Relaxed point defects in TaNb3C4 (Cmmm)

Each is one defect in a periodic cell, named by the atoms that it adds and removes. Nearby atoms may have rearranged, and its site needn't be the most stable one. Unless it was free, the lattice is the bulk crystal's, which may come from another functional.

One C vacancy (C35Nb27Ta9), relaxed in r2SCAN:
71
Lattice="0 8.9537 -3.1667 0 0 -9.5 -9.4959 4.4769 0" pbc="T T T"
Nb -4.756 6.714 -11.07
Nb -1.59 6.712 -11.088
C -7.898 8.952 -11.084
C -4.766 8.953 -11.084
C -1.561 8.953 -11.085
Nb -7.905 11.193 -11.073
C -3.156 2.251 -9.498
Ta -3.136 4.446 -9.501
Nb -6.359 4.51 -9.499
C -6.34 6.728 -9.502
C -3.167 6.7 -9.497
C -0.005 6.727 -9.498
Ta -6.375 8.922 -9.491
Nb -9.491 9.05 -9.503
Nb -3.168 8.959 -9.523
C -6.316 11.175 -9.495
Nb -4.739 2.237 -7.928
Nb -1.65 2.242 -7.857
C -7.937 4.477 -7.923
C -4.728 4.478 -7.925
C -1.598 4.472 -7.92
Nb -7.845 6.713 -7.859
Nb -4.766 6.708 -7.933
Nb -1.567 6.702 -7.899
C -7.904 8.944 -7.919
C -1.56 8.943 -7.918
C -4.759 8.955 -7.92
Nb -7.917 11.179 -7.914
Ta -9.491 4.477 -6.354
Nb -9.492 8.919 -6.37
C -0.003 2.213 -6.346
C -3.153 2.252 -6.335
Nb -6.34 4.48 -6.34
Ta -3.159 4.479 -6.335
C -6.341 6.729 -6.335
C -3.177 6.702 -6.332
C 0 6.727 -6.334
Ta -6.34 8.956 -6.348
Nb -3.152 8.953 -6.312
C -6.319 11.179 -6.335
Nb -4.724 2.231 -4.755
C -1.591 4.486 -4.752
Nb -7.932 6.716 -4.758
Nb -1.583 6.731 -4.755
Nb -7.927 11.204 -4.77
Nb -1.564 2.234 -4.746
C -7.943 4.467 -4.747
C -4.729 4.476 -4.75
Nb -4.772 6.723 -4.746
C -7.9 8.963 -4.748
C -4.772 8.951 -4.746
C -1.551 8.96 -4.745
C -3.155 2.253 -3.165
Nb -6.34 4.475 -3.164
Ta -3.16 4.478 -3.159
C -9.494 6.713 -3.155
C -6.342 6.728 -3.165
C -3.18 6.704 -3.171
Ta -0.004 8.853 -3.162
Nb -3.121 8.985 -3.18
C -9.491 11.204 -3.168
C -6.329 11.181 -3.169
Ta -0.001 0.03 -3.139
Nb -0.005 4.472 -3.138
Ta -6.327 8.951 -3.149
Nb -4.73 2.24 -1.567
Nb -1.652 2.231 -1.64
C -7.935 4.479 -1.578
C -4.732 4.475 -1.574
C -1.597 4.475 -1.579
Nb -7.844 6.704 -1.642
